Relaxed structures: amorphous In81Zn11Sn8 oxide

A learned potential made each cell by melting and quenching, and DFT then relaxed it at 0 K.

A cell of the glass, with its volume free (In32O58Sn3Zn4), relaxed in r2SCAN+rVV10:
97
Lattice="10.9102 0 0 0 10.9102 0 0 0 10.9102" pbc="T T T"
O 4.807 6.311 0.136
O 3.571 0.895 0.191
O 5.564 3.534 0.193
Zn 0.142 7.89 0.156
O 1.048 2.168 0.307
In 9.276 10.295 0.282
In 5.188 10.611 0.272
O 7.952 5.894 0.399
In 1.749 0.224 0.687
O 2.934 4.057 1.149
In 3.408 7.711 1.125
O 9.352 8.363 1.091
In 7.402 7.715 1.31
O 6.67 0.703 1.443
O 1.402 7.282 1.433
O 8.089 3.091 1.482
O 10.379 4.914 1.501
In 1.044 3.591 1.914
In 4.777 4.882 1.869
O 4.176 9.508 1.855
O 9.526 0.398 2.146
In 8.41 4.873 2.542
O 1.273 10.308 2.472
O 6.593 6.05 2.59
O 4.021 6.736 2.853
In 0.254 6.893 3.047
In 8.117 1.688 3.079
O 7.011 8.968 3.075
In 5.657 10.668 3.249
O 3.742 0.709 3.413
O 0.422 2.18 3.529
O 1.253 4.983 3.609
Sn 10.789 0.167 3.698
In 2.832 9.736 3.67
O 4.291 4.209 3.79
O 9.305 6.397 3.756
In 5.743 7.392 4.025
O 10.477 8.869 4.023
O 6.336 1.475 4.219
O 8.384 3.51 4.166
In 4.255 2.299 4.529
In 3.042 5.858 4.512
O 1.92 7.801 4.476
In 8.5 8.967 4.638
O 4.667 9.211 4.578
O 8.991 0.235 4.758
In 0.825 3.521 5.106
O 1.264 10.567 5.274
Zn 7.005 3.2 5.501
Zn 9.157 5.64 5.5
O 7.316 7.537 5.5
O 4.617 6.709 5.739
O 2.467 2.47 5.82
Sn 0.623 8.621 5.847
O 5.196 2.994 6.274
O 2.188 5.063 6.252
O 10.388 4.329 6.388
O 7.73 4.853 6.569
In 4.131 8.908 6.56
O 9.726 9.296 6.615
O 10.658 6.922 6.66
O 4.02 0.05 6.842
In 8.728 0.232 7.038
In 2.112 0.824 6.96
In 6.357 6.386 6.985
O 7.536 1.992 7.064
O 6.769 10.287 7.168
In 3.676 4.035 7.326
O 2.058 8.706 7.296
O 10.265 1.607 7.438
In 5.578 1.252 7.622
In 8.946 3.401 7.657
In 0.756 5.432 7.848
O 5.084 8.028 8.128
In 9.462 7.862 8.217
O 5.19 5.245 8.338
O 3.759 2.365 8.527
O 7.585 7.018 8.623
O 1.519 0.477 8.853
O 2.51 5.111 8.94
In 6.791 9.083 8.854
O 10.634 3.899 9.053
Zn 1.73 9.476 9.097
In 3.781 6.723 9.185
O 8.827 9.627 9.163
In 10.868 1.777 9.448
O 10.659 6.695 9.508
O 7.929 3.757 9.559
O 6.162 0.891 9.65
In 6.454 5.242 10.004
O 2.971 8.41 10.107
O 9.004 1.262 10.3
In 3.49 2.886 10.475
In 9.647 5.02 10.488
O 0.431 9.813 10.629
Sn 7.237 2.185 10.837
O 6.366 8.936 10.871

A cell of the glass, with its volume free (In32O59Sn3Zn5), relaxed in r2SCAN+rVV10:
99
Lattice="10.9549 0 0 0 10.9549 0 0 0 10.9549" pbc="T T T"
O 5.573 1.793 0.051
In 3.015 5.846 0.458
In 1.153 2.663 0.648
O 10.181 3.75 0.641
Zn 0.828 8.71 0.618
O 5.367 10.008 0.704
O 9.917 8.988 0.781
O 8.805 6.171 0.864
In 7.072 0.473 1.338
O 2.923 1.515 1.265
In 8.206 4.109 1.409
In 10.865 5.609 1.361
In 4.61 3.013 1.526
O 1.732 4.492 1.747
Sn 8.197 8.021 1.742
In 4.643 8.411 1.778
O 2.251 9.135 2.018
O 0.309 1.444 2.211
O 6.307 4.165 2.237
O 6.33 7.201 2.189
O 8.293 2.149 2.38
O 3.658 6.6 2.377
In 1.811 0.132 2.505
O 5.651 1.381 2.634
O 7.929 9.955 2.57
O 0.198 7.169 2.707
O 9.657 4.655 3.079
In 2.068 7.493 3.423
In 10.121 2.614 3.488
In 5.496 5.678 3.48
O 4.092 3.906 3.653
Zn 2.191 4.23 3.661
O 8.668 7.663 3.668
O 4.732 9.265 3.72
In 6.936 2.67 3.937
In 4.838 0.354 4.205
In 9.185 9.65 4.235
O 2.787 0.461 4.251
In 10.14 6.311 4.394
O 0.937 3.029 4.622
O 1.649 5.827 4.718
O 10.831 10.849 5.082
O 8.809 2.419 5.182
O 6.568 4.418 5.15
O 4.815 6.687 5.225
O 5.707 1.807 5.35
O 2.329 8.412 5.297
Sn 4.311 8.594 5.56
In 1.602 1.316 5.681
Zn 4.588 3.401 5.672
O 10.144 8.121 5.72
O 10.041 5.111 6.038
O 8.198 10.29 5.962
O 4.971 10.314 6.201
Zn 0.496 3.89 6.379
In 8.267 4.216 6.458
In 2.657 6.284 6.495
In 0.685 9.285 6.526
In 9.458 0.981 6.67
O 3.153 2.401 6.684
O 7.663 6.285 6.916
In 8.579 8.165 7.11
Zn 6.709 10.729 7.105
O 0.294 2.035 7.236
O 4.186 4.738 7.229
O 2.089 10.667 7.228
In 5.666 6.153 7.312
O 4.111 7.721 7.454
In 4.023 0.705 7.61
O 1.527 4.992 7.626
O 1.426 7.738 7.852
O 5.966 1.306 7.959
O 8.628 2.579 7.988
O 10.232 10.357 8.068
O 7.22 9.241 8.271
In 2.894 3.622 8.686
O 9.614 5.063 8.834
In 0.968 0.554 8.905
In 0.304 6.284 8.865
O 9.567 7.697 8.939
In 2.83 8.637 9.1
O 4.387 10.058 9.074
O 2.905 1.549 9.285
O 6.151 6.524 9.3
In 7.001 2.048 9.499
Sn 9.918 3.25 9.6
O 1.069 3.8 9.802
In 8.116 6.269 9.794
In 5.806 8.603 9.771
In 9.075 9.662 9.89
O 10.695 1.5 10.236
O 7.88 3.746 10.301
O 1.727 9.993 10.276
O 7.976 0.411 10.415
In 3.977 0.386 10.749
O 3.838 4.124 10.694
O 3.911 7.68 10.671
O 1.114 6.741 10.819
O 7.557 8.351 10.819

A cell of the glass, with its volume free (In32O58Sn3Zn4), relaxed in r2SCAN+rVV10:
97
Lattice="10.8479 0 0 0 10.8479 0 0 0 10.8479" pbc="T T T"
O 4.898 2.162 0.007
O 7.785 3.074 0.201
O 2.378 3.883 0.17
In 8.756 9.67 0.317
In 9.018 4.859 0.421
O 10.52 6.367 0.42
O 4.859 5.096 0.663
In 6.346 6.705 0.768
O 0.029 9.665 0.95
In 3.664 10.666 1.141
In 6.929 1.484 1.17
In 10.618 1.7 1.226
O 2.292 6.757 1.423
In 3.978 3.343 1.568
O 10.377 3.667 1.637
In 1.025 5.077 1.724
O 8.828 0.643 1.827
O 5.654 0.101 2.058
O 7.83 5.703 2.116
O 5.279 7.816 2.078
In 1.031 8.368 2.274
O 8.311 8.911 2.278
O 3.409 1.461 2.513
O 5.929 2.858 2.574
O 2.844 9.422 2.604
Zn 3.627 7.38 2.752
O 0.421 0.872 2.992
O 2.523 4.026 3.015
In 6.363 9.279 3.042
O 10.803 5.986 3.321
In 8.962 7.163 3.332
Sn 9.521 10.553 3.546
In 7.184 4.196 3.638
O 10.45 8.766 3.788
Sn 2.043 1.733 3.932
In 5.341 1.311 3.967
O 8.837 3.034 4.16
O 2.383 7.485 4.244
O 7.597 0.095 4.313
O 5.54 5.358 4.267
In 3.773 4.398 4.631
In 10.356 4.358 4.574
O 7.048 8.12 4.601
O 5.025 10.173 4.739
O 8.545 5.822 4.975
In 3.079 9.393 4.962
O 3.797 2.363 5.053
O 0.915 2.871 5.086
O 2.005 0.253 5.282
O 6.43 2.674 5.327
Zn 6.639 6.474 5.418
O 9.939 0.208 5.543
In 8.322 1.72 5.782
In 1.713 6.798 6.148
In 6.709 9.691 6.066
O 0.147 5.274 6.344
O 3.128 5.291 6.309
Zn 9.481 6.757 6.464
In 0.779 1.43 6.675
O 3.232 8.217 6.761
O 8.322 8.625 6.915
O 0.204 7.866 7.002
In 5.429 2.412 7.116
O 7.012 0.646 7.19
In 10.08 9.656 7.165
O 9.715 2.306 7.266
O 6.528 6.108 7.301
In 4.517 5.822 7.671
O 5.748 9.017 7.899
O 0.897 10.653 7.954
O 1.717 2.671 8.066
O 4.334 1.056 8.198
In 0.474 4.26 8.158
O 7.116 3.189 8.291
Zn 8.104 4.863 8.291
O 9.141 6.478 8.367
O 4.482 3.889 8.525
In 7.344 7.674 8.602
In 3.611 8.797 8.712
O 1.616 5.895 8.844
In 5.913 10.788 9.055
In 8.749 2.066 9.176
O 9.701 4.005 9.405
O 4.402 6.935 9.389
In 0.067 7.274 9.363
O 9.874 9.202 9.353
In 3.11 2.244 9.506
O 1.79 8.603 9.78
Sn 0.76 10.34 9.952
In 5.997 3.862 10.065
O 7.244 5.592 10.068
O 7.555 0.437 10.192
O 10.297 1.06 10.17
O 4.454 9.895 10.263
In 3.019 5.849 10.466
O 7.252 8.325 10.551
O 2.119 0.777 10.793

A cell of the glass, with its volume free (In32O60Sn4Zn4), relaxed in r2SCAN+rVV10:
100
Lattice="11.047 0 0 0 11.047 0 0 0 11.047" pbc="T T T"
In 4.052 1.261 0.099
O 1.978 4.909 0.21
O 6.547 6.047 0.603
O 2.676 10.542 0.557
O 8.145 0.025 0.713
O 10.706 1.192 0.788
O 3.85 7.343 0.814
In 6.339 4.076 1.002
O 10.868 9.345 0.971
In 10.928 5.118 1.107
O 7.607 2.557 1.313
O 6.002 9.382 1.53
In 3.089 5.6 1.823
In 7.781 7.436 1.767
O 4.725 1.198 2.051
In 6.549 0.235 2.179
O 9.579 6.471 2.212
In 9.767 10.86 2.187
O 4.814 4.384 2.405
O 1.267 6.553 2.425
In 4.673 8.22 2.585
In 2.266 10.666 2.601
In 10.86 8.057 2.721
O 10.42 3.948 2.841
O 7.618 4.778 3.136
O 8.828 9.034 3.119
In 3.803 2.701 3.194
In 8.663 2.793 3.207
O 2.147 1.519 3.254
O 6.492 7.425 3.44
O 0.519 9.887 3.443
O 7.948 0.87 3.49
O 2.306 4.272 3.559
O 3.903 6.571 3.693
O 3.446 9.421 3.691
O 10.436 1.274 3.853
In 5.839 5.458 3.972
In 0.759 2.875 4.142
In 9.452 5.432 4.194
O 6.011 10.495 4.38
In 1.951 6.238 4.49
O 10.979 6.957 4.78
In 7.433 8.887 4.77
O 4.995 2.728 4.866
In 6.597 1.385 5.135
O 7.943 3.078 5.193
In 0.168 10.851 5.236
O 10.585 4.02 5.603
In 4.33 9.832 5.566
O 8.419 6.612 5.673
O 2.036 2.85 6.021
O 5.534 5.289 6.025
O 2.157 10.786 6.051
In 3.936 3.874 6.26
O 2.741 5.632 6.338
O 5.92 8.417 6.253
O 8.83 9.374 6.334
Sn 10.013 7.558 6.601
O 0.278 9.069 6.579
O 4.693 0.489 6.769
O 10.423 0.956 6.755
In 9.186 2.733 6.831
O 3.26 8.44 6.787
O 7.573 1.016 6.92
Zn 0.976 4.494 6.876
Zn 7.268 5.473 6.94
In 4.506 6.856 7.134
In 2.753 1.343 7.268
O 0.099 6.205 7.643
Sn 1.821 9.433 7.718
O 8.448 4.359 7.894
Zn 7.187 8.269 7.859
Sn 9.151 10.893 7.867
O 3.984 2.881 8.127
In 6.054 0.63 8.261
O 6.265 6.583 8.323
O 9.032 7.528 8.427
O 7.462 10.043 8.665
O 2.249 0.004 8.798
O 1.355 4.232 8.753
O 9.034 1.616 8.908
O 3.684 5.809 9.129
O 10.601 10.176 9.145
In 9.583 5.465 9.165
In 1.556 6.296 9.337
O 1.856 8.352 9.419
Sn 3.041 3.797 9.76
O 5.047 8.796 9.751
O 5.734 0.593 10.234
In 5.288 6.771 10.214
In 10.029 8.513 10.29
In 0.941 0.314 10.483
O 2.286 2.051 10.487
O 10.838 6.573 10.51
Zn 3.319 8.932 10.659
In 6.773 9.763 10.652
O 9.622 4.119 10.798
In 9.028 2.04 10.893
O 4.69 3.397 10.869
O 8.103 8.18 10.934

A cell of the glass, with its volume free (In32O59Sn3Zn5), relaxed in r2SCAN+rVV10:
99
Lattice="10.9795 0 0 0 10.9795 0 0 0 10.9795" pbc="T T T"
In 4.616 1.807 0.02
O 2.669 0.807 0.122
In 6.618 4.358 0.137
O 2.226 8.643 0.327
O 8.212 0.596 0.402
O 10.693 6.915 0.384
O 8.49 3.311 0.503
O 10.72 9.729 0.531
O 7.646 8.723 0.707
O 7.565 6.063 0.805
In 9.681 5.042 0.994
O 5.367 0.059 1.058
Sn 1.427 2.216 1.136
In 5.853 7.353 1.109
In 3.194 5.306 1.226
O 3.159 3.211 1.339
In 3.302 10.121 1.268
O 5.821 2.882 1.411
Sn 0.701 8.179 1.617
O 0.23 3.702 1.848
In 9.019 10.066 1.855
In 7.694 2.027 2.044
O 4.751 8.821 2.206
O 4.613 6.217 2.434
O 1.81 6.509 2.46
O 1.037 1.26 2.817
O 9.892 5.848 2.89
O 2.09 9.2 2.909
O 3.744 0.539 3.016
O 9.176 0.893 2.969
Zn 4.475 2.446 2.974
O 10.33 8.815 2.955
Sn 5.581 10.539 3.09
Zn 0.702 5.189 3.333
O 7.362 9.625 3.274
In 3.458 7.657 3.569
O 6.312 1.38 3.695
In 10.463 2.423 3.685
O 8.415 3.396 3.728
Zn 2.066 0 3.871
O 3.841 3.462 4.4
In 8.699 5.41 4.479
O 6.703 6.032 4.531
In 6.888 8.094 4.581
O 4.943 9.43 4.689
O 0.481 3.987 4.778
In 10.754 8.77 4.933
O 8.974 7.535 5.064
O 3.955 6.565 5.226
In 7.684 2.05 5.253
In 5.158 4.817 5.26
O 1.196 10.48 5.487
O 9.777 1.908 5.685
O 1.496 7.757 5.667
Zn 2.973 2.708 5.997
O 6.615 3.546 6.367
In 5.276 10.511 6.416
O 9.201 5.279 6.54
O 6.824 8.706 6.548
In 2.508 6.096 6.607
O 9.745 9.673 6.571
O 4.122 1.259 6.729
O 6.989 0.718 6.76
In 10.733 3.754 6.783
In 10.856 0.549 6.854
O 3.783 4.307 6.954
In 2.23 9.276 6.988
O 1.294 2.255 7.073
In 8.744 7.653 7.121
O 0.997 5.205 7.677
O 4.154 9.373 7.72
Zn 8.214 10.494 7.681
In 5.61 2.24 7.843
In 7.982 4.577 8.112
O 4.057 6.689 8.142
O 9.259 2.939 8.229
In 5.768 7.995 8.26
O 1.394 10.733 8.318
O 7.361 6.593 8.45
O 1.504 8.06 8.634
O 9.748 0.227 8.762
O 9.914 7.884 8.838
In 2.02 1.616 8.967
In 4.06 4.779 9.032
O 7.456 9.245 8.96
O 6.225 3.888 9.098
O 3.695 2.748 9.336
In 0.361 6.234 9.363
O 5.841 0.972 9.495
In 0.042 9.587 9.488
O 9.434 5.32 9.798
In 3.198 7.686 9.801
In 9.348 1.889 10.032
O 0.475 2.198 10.346
O 2.316 5.71 10.27
In 8.485 7.365 10.282
O 5.122 8.404 10.326
In 6.67 10.304 10.532
O 4.888 5.531 10.849

A cell of the glass, with its volume free (In32O58Sn3Zn4), relaxed in r2SCAN+rVV10:
97
Lattice="10.8409 0 0 0 10.8409 0 0 0 10.8409" pbc="T T T"
In 6.742 2.654 0.008
O 4.901 1.676 0.095
O 8.685 2.087 0.449
O 3.835 3.935 0.533
In 6.424 8.608 0.615
In 9.422 0.148 0.703
In 8.326 6.029 0.697
O 4.91 6.767 0.902
In 3.247 8.028 1.01
O 0.298 9.757 1.019
In 10.335 3.218 1.144
O 4.702 9.685 1.264
In 2.25 4.94 1.393
O 7.947 9.782 1.445
Zn 1.602 0.471 1.644
O 6.209 3.785 1.836
Zn 4.558 2.622 1.933
O 7.087 7.077 2.044
O 8.996 4.56 2.099
O 10.699 1.324 2.173
O 1.979 6.875 2.249
O 9.789 7.276 2.226
O 2.49 9.567 2.518
O 2.928 1.53 2.682
In 0.609 8.487 2.706
O 0.808 4.094 2.768
In 5.47 5.727 2.757
O 5.436 1.312 3.122
Zn 7.611 3.606 3.144
In 8.18 8.481 3.107
O 3.556 4.602 3.194
Sn 4.135 10.595 3.151
In 10.264 5.58 3.445
O 4.418 7.21 3.9
O 5.795 9.635 3.99
O 8.527 2.207 4.117
In 2.33 3.059 4.106
O 8.608 10.284 4.128
In 10.413 0.922 4.235
O 6.79 5.024 4.229
In 6.931 0.623 4.283
In 2.664 6.291 4.35
O 0.255 9.739 4.408
O 0.666 6.993 4.543
O 8.532 7.572 4.955
O 3.333 10.396 5.205
O 1.305 1.683 5.312
O 9.467 4.891 5.29
O 1.751 4.721 5.437
In 4.913 8.43 5.521
Sn 7.662 5.903 5.79
In 1.566 9.153 5.895
In 9.234 9.379 5.924
O 3.793 2.732 5.993
O 6.745 1.413 6.222
In 8.548 2.686 6.153
O 9.651 0.709 6.302
In 10.832 6.139 6.426
O 2.927 7.653 6.381
O 6.167 6.968 6.471
Sn 2.915 0.983 6.677
O 7.176 4.185 6.941
O 10.716 8.265 6.916
In 2.498 4.098 7.228
O 5.384 9.539 7.157
In 5.509 2.849 7.395
O 1.565 10.528 7.548
O 8.926 6.243 7.586
O 8.112 9.309 7.717
O 9.777 3.152 7.766
In 6.674 0.132 7.974
In 10.789 1.324 7.96
O 1.333 5.678 7.99
O 1.833 2.309 8.093
O 4.331 1.026 8.169
In 6.321 8.012 8.294
In 2.692 7.318 8.549
O 4.106 3.96 8.592
In 8.462 4.453 8.723
O 6.978 2.076 8.8
O 4.701 6.878 8.82
In 9.439 8.024 8.769
O 10.155 0.053 9.495
O 0.458 7.821 9.568
O 6.131 9.772 9.704
In 1.094 9.839 9.832
Zn 0.681 5.647 9.891
O 3.014 8.962 9.896
In 2.934 2.585 10.003
O 7.748 7.517 10.017
In 4.293 10.692 10.134
O 6.923 4.718 10.164
In 4.813 5.349 10.154
O 9.732 5.121 10.294
O 2.504 6.224 10.464
O 2.284 0.667 10.602
O 1.166 3.654 10.799
